Relaxed point defects in B4AsP3 (P63mc)

Each is one defect in a periodic cell, named by the atoms that it adds and removes. Nearby atoms may have rearranged, and its site needn't be the most stable one. Unless it was free, the lattice is the bulk crystal's, which may come from another functional.

One P vacancy (As12B48P35, charge -3), relaxed in r2SCAN+rVV10:
95
Lattice="0 0 10.715 9.6864 5.5924 0 0 11.1848 0" pbc="T T T"
B 1.566 0.906 0.043
B 3.225 3.779 0.045
B 1.66 6.51 0.021
B 4.782 6.496 0.017
B 8.107 6.49 0.019
B 6.466 9.385 0.024
B 8.015 12.073 0.026
B 9.681 14.97 0.021
P 1.59 0.948 2.027
As 0.053 3.69 1.997
P 3.198 3.74 2.027
P 4.801 6.523 1.998
P 8.007 6.507 1.997
P 1.602 6.59 1.999
P 6.499 9.402 2.006
As 3.352 9.502 2.004
P 8.028 12.036 2.006
As 6.355 14.72 2.005
P 9.666 14.947 2
B 6.407 7.491 2.594
B 9.632 13.073 2.598
B 3.01 1.991 2.685
B 4.778 4.673 2.683
B 1.678 4.751 2.684
B 9.647 7.351 2.686
B 3.239 7.487 2.679
B 8.118 10.225 2.685
B 1.577 10.299 2.685
B 5.278 10.772 2.737
B 6.222 12.405 2.727
B 8.051 15.828 2.679
As 3.224 1.864 4.649
P 0.013 1.827 4.664
P 1.652 4.668 4.663
P 4.827 4.657 4.664
P 3.236 7.457 4.66
As 6.455 7.458 4.67
P 8.095 10.237 4.67
P 1.61 10.266 4.667
P 4.916 10.317 4.672
P 6.432 12.951 4.666
As 9.677 13.045 4.672
P 8.081 15.838 4.662
B 3.252 9.339 5.248
B 6.45 14.884 5.246
B 0.023 3.71 5.278
B 3.237 3.772 5.385
B 1.668 6.499 5.365
B 4.786 6.49 5.369
B 8.118 6.484 5.366
B 0.002 9.375 5.37
B 6.479 9.381 5.377
B 1.571 12.08 5.389
B 8.02 12.061 5.379
B 4.883 12.085 5.456
As 3.243 9.332 7.339
As 6.459 14.894 7.337
As 0.01 3.722 7.353
P 3.231 3.739 7.365
P 1.632 6.52 7.354
P 4.824 6.511 7.356
P 8.085 6.508 7.353
P 0.001 9.337 7.356
P 6.466 9.339 7.353
P 1.605 12.107 7.366
P 4.855 12.11 7.397
P 8.057 12.099 7.355
B 3.22 1.871 8.003
B 0.002 7.455 7.96
B 6.458 7.456 7.959
B 0.001 1.799 8.061
B 1.674 4.696 8.061
B 4.799 4.681 8.061
B 3.233 7.41 8.057
B 1.572 10.282 8.065
B 4.909 10.268 8.068
B 8.033 10.275 8.06
B 6.477 12.989 8.073
B 8.119 15.866 8.058
P 0.007 1.839 10.045
P 1.641 4.669 10.046
P 4.824 4.657 10.046
P 3.23 7.464 10.048
As 6.455 7.461 10.038
P 4.881 10.3 10.049
P 8.064 10.258 10.036
As 9.678 13.046 10.039
P 1.607 10.272 10.051
As 3.273 13.024 10.102
P 6.434 12.998 10.052
P 8.07 15.841 10.051
B 0.005 3.722 10.638
B 3.245 9.353 10.653
B 4.923 12.074 10.71
B 6.436 14.886 10.654

One P vacancy (As12B48P35, charge -1, atomic moments summing to 1 μB), loosely relaxed in r2SCAN+rVV10:
95
Lattice="0 0 10.715 9.6864 5.5924 0 0 11.1848 0" pbc="T T T"
B 1.557 0.902 0.032
B 3.225 3.789 0.033
B 1.666 6.508 0.023
B 4.792 6.494 0.021
B 8.109 6.488 0.022
B 0 9.374 0.022
B 6.468 9.383 0.026
B 8.019 12.073 0.027
P 1.572 0.928 2.011
As 0.038 3.702 1.997
P 3.209 3.763 2.011
P 4.823 6.519 2
P 8.024 6.49 1.999
P 1.629 6.579 2.001
P 6.496 9.394 2.007
As 3.357 9.513 2.009
P 8.031 12.045 2.008
As 6.35 14.703 2.009
P 9.679 14.931 2
B 6.427 7.483 2.605
B 9.649 13.059 2.606
B 3.01 1.987 2.684
B 1.675 4.738 2.698
B 4.787 4.67 2.696
B 9.646 7.362 2.697
B 3.264 7.486 2.69
B 8.103 10.234 2.693
B 1.576 10.295 2.696
B 5.201 10.708 2.728
B 6.241 12.516 2.728
B 8.06 15.796 2.69
As 3.222 1.867 4.676
P 1.643 4.676 4.679
P 4.83 4.658 4.675
P 9.684 7.423 4.677
P 3.24 7.455 4.67
As 6.452 7.46 4.676
P 8.089 10.24 4.677
P 1.607 10.264 4.674
P 4.908 10.317 4.674
P 6.435 12.961 4.675
As 9.678 13.048 4.677
P 8.08 15.835 4.671
B 0.018 3.714 5.284
B 3.252 9.339 5.254
B 6.452 14.881 5.256
B 3.231 3.784 5.389
B 1.666 6.506 5.373
B 4.789 6.489 5.378
B 8.11 6.485 5.372
B 0.001 9.374 5.376
B 6.476 9.383 5.378
B 1.562 12.082 5.388
B 4.878 12.095 5.441
B 8.022 12.062 5.38
As 3.241 9.329 7.341
As 6.459 14.896 7.342
As 0.011 3.721 7.358
P 3.23 3.746 7.366
P 1.634 6.523 7.359
P 4.826 6.512 7.362
P 8.082 6.508 7.358
P 0.002 9.335 7.361
P 6.469 9.336 7.354
P 1.597 12.105 7.366
P 4.852 12.112 7.389
P 8.062 12.096 7.356
B 3.218 1.87 7.984
B 0.002 7.455 7.964
B 6.459 7.455 7.962
B 1.672 4.696 8.061
B 4.8 4.682 8.06
B 3.234 7.41 8.059
B 9.684 7.392 8.061
B 1.572 10.28 8.06
B 4.908 10.271 8.05
B 8.036 10.272 8.059
B 6.474 12.986 8.052
B 8.119 15.866 8.06
P 1.636 4.674 10.043
P 4.832 4.661 10.044
P 9.684 7.434 10.043
P 3.236 7.457 10.05
As 6.459 7.459 10.039
P 1.607 10.263 10.045
P 4.875 10.266 10.028
P 8.066 10.257 10.036
P 6.462 13.018 10.028
As 9.685 13.044 10.04
As 3.235 13.047 10.074
P 8.078 15.841 10.051
B 0.005 3.724 10.641
B 4.905 12.081 10.587
B 3.246 9.347 10.653
B 6.442 14.883 10.653

One P vacancy (As12B48P35, charge -2, atomic moments summing to 0.5 μB), relaxed in r2SCAN+rVV10:
95
Lattice="0 0 10.715 9.6864 5.5924 0 0 11.1848 0" pbc="T T T"
B 1.562 0.907 0.025
B 3.223 3.78 0.026
B 1.661 6.508 0.018
B 4.785 6.496 0.016
B 8.106 6.492 0.017
B 6.46 9.39 0.026
B 8.009 12.074 0.025
B 9.682 14.969 0.017
P 1.583 0.926 2.004
As 0.046 3.697 1.993
P 3.216 3.756 2.004
P 4.817 6.522 1.996
P 8.03 6.502 1.996
P 1.622 6.569 1.997
P 6.499 9.401 2.006
As 3.351 9.493 2.004
P 8.026 12.038 2.007
As 6.365 14.724 2.005
P 9.673 14.935 1.996
B 6.424 7.491 2.6
B 9.641 13.059 2.601
B 3.03 1.977 2.667
B 1.68 4.73 2.691
B 4.794 4.677 2.688
B 9.654 7.363 2.693
B 3.249 7.477 2.682
B 8.115 10.228 2.691
B 1.577 10.287 2.688
B 8.06 15.818 2.682
B 5.282 10.768 2.75
B 6.231 12.418 2.751
P 0 1.828 4.673
P 1.646 4.676 4.673
P 4.832 4.66 4.667
P 3.238 7.455 4.662
As 6.45 7.461 4.674
P 8.093 10.238 4.676
P 1.608 10.26 4.667
P 4.915 10.316 4.674
As 3.229 13.047 4.67
P 6.44 12.956 4.674
As 9.676 13.048 4.675
P 8.079 15.838 4.665
B 0.021 3.713 5.282
B 3.254 9.337 5.251
B 6.453 14.881 5.253
B 3.234 3.784 5.38
B 1.667 6.507 5.369
B 4.787 6.489 5.375
B 8.11 6.485 5.37
B 0 9.375 5.373
B 6.479 9.383 5.383
B 1.563 12.079 5.381
B 8.024 12.059 5.386
B 4.883 12.092 5.452
As 3.242 9.331 7.341
As 6.458 14.895 7.342
P 1.6 0.923 7.361
As 0.008 3.723 7.356
P 3.229 3.741 7.361
P 1.63 6.522 7.356
P 4.824 6.511 7.359
P 8.08 6.511 7.356
P 6.464 9.339 7.358
P 4.85 12.113 7.399
P 8.057 12.099 7.361
P 9.685 14.93 7.359
B 3.214 1.873 7.988
B 0 7.456 7.962
B 6.456 7.457 7.961
B 1.672 4.695 8.056
B 4.797 4.682 8.058
B 3.231 7.41 8.057
B 9.684 7.392 8.056
B 1.571 10.282 8.057
B 4.904 10.271 8.069
B 8.033 10.274 8.062
B 6.472 12.99 8.072
B 8.117 15.868 8.059
P 0 1.841 10.039
P 1.638 4.672 10.039
P 4.827 4.659 10.042
P 3.231 7.463 10.047
As 6.452 7.466 10.038
P 1.607 10.267 10.043
P 8.062 10.258 10.038
As 9.676 13.045 10.039
P 4.872 10.305 10.052
As 3.26 13.031 10.077
P 6.425 12.999 10.054
P 8.07 15.842 10.05
B 0.005 3.724 10.636
B 3.243 9.351 10.653
B 4.897 12.085 10.702
B 6.437 14.885 10.654

One As vacancy (As11B48P36, charge -1, atomic moments summing to 0.9 μB), loosely relaxed in r2SCAN+rVV10:
95
Lattice="0 0 10.715 9.6864 5.5924 0 0 11.1848 0" pbc="T T T"
B 1.555 0.911 0.034
B 3.217 3.786 0.032
B 1.66 6.494 0.033
B 4.79 6.494 0.024
B 8.119 6.501 0.033
B 6.465 9.379 0.02
B 4.891 12.088 0.021
B 8.022 12.081 0.02
B 9.685 14.972 0.025
P 1.574 0.97 2.009
P 3.187 3.741 2.009
P 1.622 6.504 2.01
P 4.821 6.511 2.003
P 8.092 6.532 2.01
P -0.001 9.348 2.004
As 3.243 9.336 2
P 6.509 9.323 1.996
P 4.864 12.102 2.002
P 8.099 12.071 1.993
As 6.457 14.895 2
B 3.228 1.863 2.607
B 6.455 7.449 2.604
B 0.008 7.461 2.607
B 4.774 4.674 2.697
B 8.116 4.689 2.697
B 3.221 7.406 2.697
B 1.565 10.304 2.699
B 4.921 10.277 2.693
B 8.026 10.274 2.709
B 6.477 12.967 2.696
B 1.748 4.757 2.762
B 9.655 7.335 2.756
As 3.224 1.865 4.681
P 1.627 4.675 4.67
P 4.821 4.665 4.678
P 8.091 4.675 4.677
P 3.225 7.44 4.678
P 9.679 7.44 4.672
As 0.003 7.458 4.679
As 6.458 7.454 4.677
P 8.082 10.249 4.65
P 1.599 10.27 4.678
P 4.87 10.263 4.673
P 6.463 13.027 4.674
B 0.009 3.721 5.289
B 6.457 3.728 5.278
B 3.231 9.324 5.278
B 1.557 0.906 5.388
B 3.22 3.786 5.385
B 1.66 6.496 5.387
B 4.787 6.493 5.378
B 8.117 6.499 5.387
B -0.001 9.379 5.379
B 6.471 9.377 5.367
B 4.891 12.09 5.375
B 8.024 12.078 5.369
P 1.593 0.926 7.369
As 0.001 3.728 7.356
P 3.224 3.746 7.366
As 6.457 3.729 7.356
P 1.627 6.515 7.366
P 4.823 6.514 7.362
P 8.086 6.519 7.366
P -0.001 9.339 7.362
As 3.228 9.322 7.355
P 6.462 9.338 7.35
P 4.857 12.11 7.358
P 8.056 12.104 7.353
B 3.228 1.865 7.97
B -0.001 7.456 7.966
B 6.457 7.459 7.965
B 1.667 4.693 8.072
B 4.794 4.687 8.062
B 8.124 4.692 8.062
B 3.227 7.402 8.062
B 9.684 7.399 8.074
B 1.567 10.283 8.063
B 4.899 10.282 8.053
B 8.021 10.283 8.055
B 6.46 12.992 8.055
As 3.224 1.866 10.044
P 4.822 4.666 10.045
P 8.089 4.675 10.045
P 3.226 7.438 10.044
As 0.001 7.456 10.041
As 6.459 7.458 10.04
P 1.6 10.269 10.047
P 4.866 10.262 10.037
P 8.07 10.257 10.045
P 6.46 13.029 10.039
P 1.612 4.665 10.066
P 9.682 7.46 10.069
B 3.23 9.324 10.643
B 9.673 9.329 10.551
B 6.455 14.91 10.643

One B vacancy (As12B47P36, charge -3), relaxed in r2SCAN+rVV10:
95
Lattice="0 0 10.715 9.6864 5.5924 0 0 11.1848 0" pbc="T T T"
B 3.23 3.786 0.03
B 1.663 6.497 0.03
B 4.792 6.496 0.027
B 8.121 6.498 0.029
B 0.001 9.376 0.026
B 6.458 9.379 0.029
B 1.563 12.086 0.03
B 4.89 12.091 0.026
B 8.017 12.087 0.032
P 1.592 0.923 2.01
As -0.001 3.729 2.018
As 6.458 3.73 2.006
P 3.226 3.753 2.01
P 1.632 6.51 2.011
P 4.83 6.518 2.011
P 8.095 6.518 2.009
P 0.001 9.333 2.01
As 3.23 9.321 2.005
P 6.462 9.346 2.01
P 4.855 12.113 2.01
P 8.051 12.102 2.012
B 3.225 1.868 2.615
B 0.001 7.451 2.617
B 6.465 7.462 2.615
B 0.004 1.789 2.723
B 1.683 4.699 2.725
B 4.799 4.689 2.709
B 3.23 7.402 2.709
B 1.569 10.278 2.708
B 4.895 10.285 2.709
B 8.009 10.292 2.724
B 6.457 12.997 2.71
B 8.126 15.875 2.709
P 0.011 1.857 4.693
As 3.216 1.872 4.692
P 1.621 4.663 4.695
P 4.843 4.669 4.69
P 3.234 7.449 4.691
As 6.476 7.47 4.693
P 1.609 10.246 4.689
P 4.855 10.267 4.691
P 8.072 10.264 4.694
P 6.45 13.047 4.691
As 9.684 13.03 4.694
P 8.09 15.851 4.69
B 6.458 3.733 5.273
B 3.23 9.319 5.272
B 3.236 3.809 5.367
B 1.686 6.489 5.367
B 4.797 6.498 5.373
B 8.144 6.482 5.364
B 0 9.369 5.371
B 6.455 9.408 5.365
B 1.548 12.061 5.364
B 4.885 12.094 5.372
B 7.988 12.084 5.367
As -0.001 3.729 7.218
As 3.23 9.321 7.349
P 1.584 0.929 7.353
As 6.459 3.73 7.35
P 3.214 3.755 7.356
P 1.628 6.5 7.356
P 4.827 6.516 7.356
P 8.105 6.526 7.352
P 0.001 9.336 7.354
P 6.474 9.35 7.354
P 4.855 12.111 7.356
P 8.053 12.092 7.357
B 3.225 1.867 7.958
B 0 7.452 7.958
B 6.465 7.461 7.955
B 0.004 1.838 8.069
B 1.638 4.674 8.069
B 4.793 4.687 8.055
B 8.128 4.697 8.054
B 3.226 7.398 8.056
B 1.567 10.285 8.055
B 4.901 10.282 8.054
B 8.051 10.268 8.07
B 6.461 12.992 8.056
P 0.003 1.854 10.037
As 3.228 1.866 10.034
P 1.628 4.668 10.037
P 4.83 4.669 10.037
P 8.093 4.675 10.038
P 3.229 7.439 10.038
As 0 7.454 10.035
As 6.462 7.46 10.033
P 1.601 10.263 10.037
P 4.865 10.264 10.037
P 8.065 10.26 10.038
P 6.46 13.032 10.038
B 6.459 3.73 10.644
B 3.23 9.321 10.643
B 0.001 3.729 10.664

One B vacancy (As12B47P36, charge -1), relaxed in r2SCAN+rVV10:
95
Lattice="0 0 10.715 9.6864 5.5924 0 0 11.1848 0" pbc="T T T"
B 3.292 3.717 0.025
B 1.666 6.453 0.026
B 4.786 6.505 0.026
B 8.151 6.532 0.022
B 6.395 9.464 0.035
B 1.627 12.074 0.016
B 7.951 12.107 0.028
B 9.672 14.965 0.027
As 0.002 3.729 2.003
P 3.253 3.721 2.002
P 1.636 6.505 2.002
P 4.831 6.514 2.004
P 8.099 6.521 1.999
P 0.003 9.335 2.003
As 3.238 9.32 2.002
P 6.445 9.354 2.009
P 1.625 12.105 1.997
P 4.892 12.087 1.974
P 8.042 12.113 2.006
As 6.467 14.904 1.995
B 0 7.449 2.602
B 6.464 7.463 2.6
B 3.259 13.028 2.617
B 0.016 1.804 2.698
B 1.68 4.676 2.697
B 4.806 4.686 2.699
B 8.126 4.692 2.699
B 3.23 7.398 2.702
B 1.57 10.278 2.698
B 4.89 10.296 2.731
B 8.021 10.284 2.704
B 6.444 12.986 2.725
P 0.008 1.846 4.681
P 1.638 4.662 4.683
P 4.833 4.667 4.678
P 8.091 4.674 4.68
P 3.228 7.437 4.683
As -0.001 7.453 4.68
As 6.458 7.461 4.68
P 1.6 10.259 4.679
P 4.856 10.256 4.692
P 8.055 10.263 4.685
As 3.232 13.045 4.681
P 6.463 13.037 4.687
B 0 3.727 5.285
B 6.46 3.737 5.285
B 3.221 9.317 5.289
B 3.236 3.78 5.389
B 1.662 6.49 5.382
B 4.791 6.494 5.381
B 8.122 6.502 5.38
B 6.456 9.378 5.394
B 1.566 12.082 5.387
B 4.899 12.086 5.38
B 8.021 12.086 5.39
B 9.685 14.968 5.381
As 6.457 3.74 7.349
P 4.868 12.108 7.336
P 3.235 3.738 7.368
P 1.623 6.51 7.366
P 4.822 6.518 7.364
P 8.086 6.525 7.364
As 3.211 9.317 7.354
P 6.444 9.344 7.37
As 9.676 9.325 7.36
P 1.602 12.104 7.364
P 8.047 12.115 7.365
P 9.677 14.928 7.364
B 6.45 7.466 7.972
B 3.232 13.038 7.962
B 9.678 13.045 7.973
B 0.004 1.812 8.062
B 1.666 4.679 8.061
B 4.794 4.694 8.064
B 8.12 4.701 8.06
B 3.219 7.397 8.062
B 1.552 10.276 8.066
B 4.862 10.278 8.058
B 8.008 10.289 8.069
B 6.458 13.02 8.055
P 0.037 1.86 10.036
P 1.645 4.615 10.035
P 4.84 4.679 10.041
P 8.087 4.707 10.037
P 3.209 7.418 10.039
As 6.437 7.507 10.042
P 1.576 10.244 10.044
P 4.721 10.305 10.017
P 8.022 10.286 10.045
As 3.405 12.914 10.01
As 9.651 13.028 10.044
P 6.386 13.111 10.016
B 6.488 3.768 10.631
B 3.197 9.284 10.64
B 9.68 9.323 10.645

One B vacancy (As12B47P36, charge -2, atomic moments summing to 0.6 μB), relaxed in r2SCAN+rVV10:
95
Lattice="0 0 10.715 9.6864 5.5924 0 0 11.1848 0" pbc="T T T"
B 3.259 3.734 0.018
B 1.668 6.466 0.02
B 4.788 6.498 0.02
B 8.137 6.518 0.018
B 6.409 9.426 0.018
B 1.594 12.09 0.013
B 7.975 12.111 0.015
B 9.679 14.965 0.02
P 3.242 3.725 2
P 1.632 6.508 1.999
P 4.827 6.514 2.001
P 8.092 6.521 1.997
P 0 9.336 1.999
As 3.239 9.327 1.993
As 9.684 9.323 2
P 6.44 9.355 2
P 1.615 12.11 1.997
P 4.87 12.105 1.968
P 8.037 12.116 2
As 6.462 14.902 1.991
B 6.46 7.466 2.599
B 3.252 13.033 2.624
B 9.684 13.042 2.6
B 0.01 1.806 2.699
B 1.676 4.681 2.698
B 4.801 4.685 2.698
B 8.123 4.693 2.697
B 3.229 7.403 2.698
B 1.569 10.28 2.696
B 4.891 10.306 2.722
B 8.019 10.285 2.699
B 6.437 12.984 2.722
P 0.006 1.846 4.682
As 3.227 1.863 4.684
P 1.637 4.664 4.683
P 4.831 4.666 4.679
P 8.09 4.674 4.679
P 3.228 7.439 4.68
As -0.001 7.454 4.677
As 6.457 7.461 4.677
P 1.601 10.262 4.679
P 4.856 10.26 4.688
P 8.055 10.263 4.681
P 6.46 13.037 4.686
B 6.459 3.736 5.288
B 3.221 9.317 5.289
B 9.684 9.321 5.287
B 3.232 3.782 5.393
B 1.662 6.492 5.382
B 4.789 6.493 5.382
B 8.119 6.501 5.38
B 6.455 9.378 5.388
B 1.562 12.083 5.392
B 4.894 12.089 5.385
B 8.02 12.086 5.388
B 9.685 14.968 5.381
P 4.864 12.109 7.348
P 3.232 3.735 7.373
As 6.459 3.731 7.356
P 1.626 6.511 7.367
P 4.824 6.514 7.366
P 8.085 6.522 7.365
As 3.221 9.317 7.358
P 6.449 9.342 7.365
As 9.679 9.324 7.364
P 1.603 12.107 7.371
P 8.05 12.114 7.363
P 9.682 14.928 7.365
B 6.455 7.462 7.971
B 3.229 13.042 7.974
B 9.684 13.045 7.973
B 0.003 1.81 8.065
B 1.668 4.682 8.065
B 4.796 4.688 8.066
B 8.123 4.698 8.064
B 3.224 7.396 8.064
B 1.56 10.278 8.067
B 4.879 10.271 8.057
B 8.013 10.287 8.067
B 6.469 13.01 8.061
P 0.023 1.855 10.044
P 1.643 4.634 10.044
P 4.837 4.668 10.047
P 8.09 4.695 10.043
P 3.218 7.426 10.044
As 6.45 7.485 10.045
P 1.591 10.254 10.048
P 4.779 10.302 10.017
P 8.032 10.28 10.047
As 3.365 12.941 10.044
As 9.674 13.031 10.047
P 6.404 13.07 10.023
B 6.483 3.744 10.624
B 3.219 9.297 10.628
B 9.679 9.324 10.64

One interstitial P atom (As12B48P37, charge +1), loosely relaxed in r2SCAN+rVV10:
97
Lattice="0 0 10.715 9.6864 5.5924 0 0 11.1848 0" pbc="T T T"
B 1.479 0.927 0.047
B 3.222 3.862 0.04
B 1.676 6.516 0.034
B 4.793 6.506 0.032
B 8.106 6.488 0.034
B 6.491 9.334 0.025
B 0.008 9.382 0.036
B 5.124 11.974 0.014
B 8.068 12.105 0.028
P 3.62 11.992 1.425
P 5.565 11.792 1.915
As 6.448 3.732 2.004
P 3.164 3.844 2.007
P 4.811 6.508 2.011
P 8.029 6.477 2.012
P 1.645 6.553 2.011
P 6.525 9.204 2.008
P 0 9.333 2.014
As 3.233 9.334 2.012
As 9.681 9.335 2.011
P 8.176 12.13 2.02
P 1.337 0.97 2.055
B 2.893 2.046 2.611
B 6.45 7.368 2.618
B 0.072 7.476 2.624
B 4.778 4.68 2.716
B 1.634 4.755 2.719
B 3.239 7.402 2.717
B 9.516 7.431 2.75
B 5.014 10.116 2.731
B 1.532 10.307 2.727
B 8.041 10.279 2.709
B 8.127 15.859 2.712
B 6.64 13.055 2.764
As 3.221 1.867 4.647
P 1.634 4.68 4.696
P 4.833 4.666 4.692
P 3.238 7.437 4.688
As 6.461 7.44 4.686
P 9.66 7.446 4.709
As 0.022 7.459 4.693
P 4.892 10.243 4.689
P 1.598 10.265 4.697
P 8.073 10.26 4.687
P 6.497 13.039 4.71
P 8.099 15.854 4.691
B 0.004 3.734 5.296
B 6.468 3.736 5.294
B 3.235 9.321 5.28
B 4.904 12.088 5.336
B 1.562 0.91 5.382
B 3.231 3.778 5.381
B 1.675 6.5 5.395
B 4.793 6.491 5.39
B 8.114 6.488 5.4
B 0.006 9.376 5.395
B 6.482 9.364 5.386
B 8.043 12.081 5.395
P 4.879 12.1 7.348
P 1.598 0.924 7.373
As 0.005 3.736 7.363
P 3.238 3.747 7.374
As 6.47 3.74 7.36
P 1.643 6.519 7.365
P 4.831 6.514 7.364
P 8.089 6.51 7.368
P 0.01 9.339 7.371
As 3.234 9.32 7.354
P 6.481 9.323 7.359
P 8.079 12.106 7.367
B 6.466 7.445 7.966
B 0.02 7.46 7.969
B 4.916 10.262 8.033
B 3.252 13.034 7.954
B 6.482 13.003 8.038
B 1.671 4.695 8.063
B 4.805 4.691 8.065
B 3.239 7.402 8.062
B 9.682 7.409 8.059
B 1.575 10.285 8.069
B 8.034 10.283 8.071
B 8.137 15.875 8.072
P 1.622 4.698 10.038
P 4.839 4.691 10.042
P 3.237 7.448 10.04
As 6.465 7.434 10.032
As 0.033 7.471 10.034
P 9.642 7.464 10.032
P 4.901 10.196 10.001
P 8.07 10.271 10.05
P 6.531 13.073 10.007
P 8.102 15.858 10.048
As 3.176 1.957 10.073
P 1.604 10.279 10.052
B 6.462 3.744 10.65
B -0.001 3.743 10.653
B 3.238 9.33 10.651

One interstitial P atom (As12B48P37, charge +3), loosely relaxed in r2SCAN+rVV10:
97
Lattice="0 0 10.715 9.6864 5.5924 0 0 11.1848 0" pbc="T T T"
B 3.244 3.802 0.04
B 1.661 6.491 0.041
B 4.78 6.503 0.04
B 8.134 6.515 0.04
B 6.455 9.336 0.013
B 1.561 12.083 0.038
B 4.849 12.12 0.014
B 8.069 12.123 0.014
B 9.677 14.982 0.04
P 6.454 11.192 0.681
P 1.585 0.928 2.013
As 0.023 3.723 2.013
P 3.225 3.767 2.014
As 6.461 3.76 2.014
P 1.641 6.524 2.017
P 4.818 6.51 2.015
P 8.095 6.514 2.014
As 3.209 9.315 2.011
P 0.009 9.356 2.016
P 6.456 9.263 2.082
P 4.786 12.157 2.082
P 8.127 12.156 2.08
B 3.168 1.91 2.637
B 6.459 7.392 2.636
B 0.062 7.5 2.638
B 1.671 4.706 2.715
B 4.79 4.693 2.715
B 8.136 4.697 2.714
B 3.237 7.403 2.713
B 9.683 7.4 2.714
B 1.569 10.297 2.713
B 4.868 10.274 2.713
B 8.053 10.272 2.712
B 6.461 13.032 2.714
P 0.001 1.851 4.689
As 3.217 1.88 4.7
P 1.636 4.679 4.69
P 4.829 4.677 4.689
P 8.095 4.68 4.69
P 3.23 7.445 4.688
As 6.457 7.45 4.699
As 0.013 7.469 4.702
P 1.599 10.27 4.688
P 4.854 10.266 4.697
P 8.066 10.264 4.696
P 6.46 13.047 4.698
B 0.008 3.73 5.281
B 6.459 3.745 5.281
B 3.221 9.324 5.282
B 1.558 0.905 5.384
B 3.231 3.797 5.386
B 1.667 6.5 5.386
B 4.785 6.499 5.385
B 8.123 6.504 5.385
B -0.001 9.388 5.384
B 6.457 9.38 5.37
B 4.888 12.099 5.37
B 8.023 12.094 5.372
P 6.458 9.336 7.347
P 4.849 12.122 7.348
P 8.063 12.12 7.349
P 1.593 0.926 7.358
As 0.018 3.726 7.352
P 3.231 3.759 7.36
As 6.458 3.756 7.352
P 1.633 6.519 7.36
P 4.82 6.521 7.359
P 8.091 6.524 7.359
As 3.21 9.319 7.352
P 9.684 14.943 7.359
B 3.222 1.875 7.947
B 6.457 7.457 7.948
B 0.007 7.468 7.95
B 4.891 10.288 8.013
B 8.028 10.286 8.013
B 6.458 13.004 8.014
B 0.002 1.811 8.062
B 1.672 4.698 8.061
B 4.794 4.699 8.061
B 8.127 4.702 8.061
B 3.227 7.405 8.06
B 1.562 10.289 8.059
P 0.011 1.842 10.037
As 3.184 1.901 10.009
P 1.651 4.676 10.037
P 4.826 4.689 10.037
P 8.098 4.696 10.037
P 3.219 7.436 10.035
As 6.457 7.41 10.01
As 0.048 7.49 10.012
P 4.76 10.21 9.967
P 8.161 10.216 9.969
P 1.588 10.266 10.034
P 6.466 13.156 9.97
B 0.052 3.707 10.664
B 6.462 3.795 10.665
B 3.178 9.298 10.665

One interstitial P atom (As12B48P37, charge -1), loosely relaxed in r2SCAN+rVV10:
97
Lattice="0 0 10.715 9.6864 5.5924 0 0 11.1848 0" pbc="T T T"
B 3.224 3.781 0.036
B 1.64 6.477 0.036
B 4.745 6.491 0
B 6.418 9.389 0.012
B 4.888 12.1 0.034
B 8.015 12.072 0.04
B 1.549 0.901 0.067
B 9.664 14.968 0.069
P 7.69 7.305 1.459
As 0.008 3.633 2.026
P 3.264 3.733 2.014
P 1.635 6.448 2.014
P 4.747 6.51 1.985
P 0.075 9.195 2.043
As 3.261 9.296 2.01
P 6.372 9.413 2.01
P 1.804 12.105 2.048
P 4.924 12.146 2.01
P 8.094 12.072 2.02
As 6.519 14.938 2.012
P 9.017 5.991 2.124
B 0.057 7.344 2.625
B 6.213 7.562 2.578
B 3.375 13.066 2.619
B 1.696 4.649 2.71
B 4.832 4.692 2.692
B 3.19 7.37 2.697
B 1.63 10.239 2.725
B 8.022 10.241 2.706
B 4.872 10.36 2.71
B 6.527 12.997 2.705
B 0.354 1.792 2.907
B 8.237 15.651 2.857
As 6.478 7.442 4.625
P 1.658 4.65 4.686
P 4.854 4.654 4.673
As 0.03 7.415 4.695
P 3.237 7.421 4.673
P 1.63 10.237 4.703
P 8.079 10.242 4.68
P 4.871 10.268 4.678
As 3.28 13.038 4.691
P 6.49 13.019 4.69
P 0.095 1.842 4.778
P 8.123 15.789 4.757
B 0.027 3.727 5.32
B 4.801 6.477 5.347
B 8.156 6.477 5.346
B 3.25 9.302 5.293
B 6.47 9.371 5.349
B 6.468 14.888 5.317
B 3.253 3.772 5.389
B 1.686 6.469 5.396
B 0.042 9.336 5.422
B 1.628 12.053 5.434
B 4.925 12.081 5.398
B 8.04 12.064 5.395
P 4.805 6.502 7.313
P 8.079 6.515 7.333
P 6.448 9.351 7.316
As 0.007 3.732 7.376
P 3.237 3.737 7.37
P 1.63 6.502 7.371
P 0.018 9.318 7.388
As 3.229 9.31 7.368
P 1.627 12.083 7.391
P 4.867 12.107 7.372
P 8.059 12.093 7.376
As 6.456 14.896 7.374
B 6.403 7.479 7.839
B 0.02 1.801 8.036
B 0.003 7.436 7.984
B 3.244 13.046 7.985
B 1.675 4.681 8.078
B 4.8 4.685 8.062
B 3.223 7.388 8.056
B 1.572 10.266 8.105
B 4.891 10.284 8.055
B 8.02 10.264 8.073
B 6.465 12.981 8.08
B 8.128 15.858 8.05
As 6.316 7.509 9.855
P 4.819 4.664 10.043
P 8.061 4.675 10.032
P 3.194 7.426 10.035
P 9.659 7.428 10.003
P 4.839 10.282 10.035
As 3.221 1.867 10.052
P 1.622 4.654 10.055
P 8.045 10.245 10.059
P 1.59 10.254 10.089
P 6.459 13.028 10.056
As 9.672 13.04 10.053
B 7.95 6.563 10.465
B 6.455 3.728 10.651
B 3.221 9.311 10.652
B 9.677 9.289 10.658
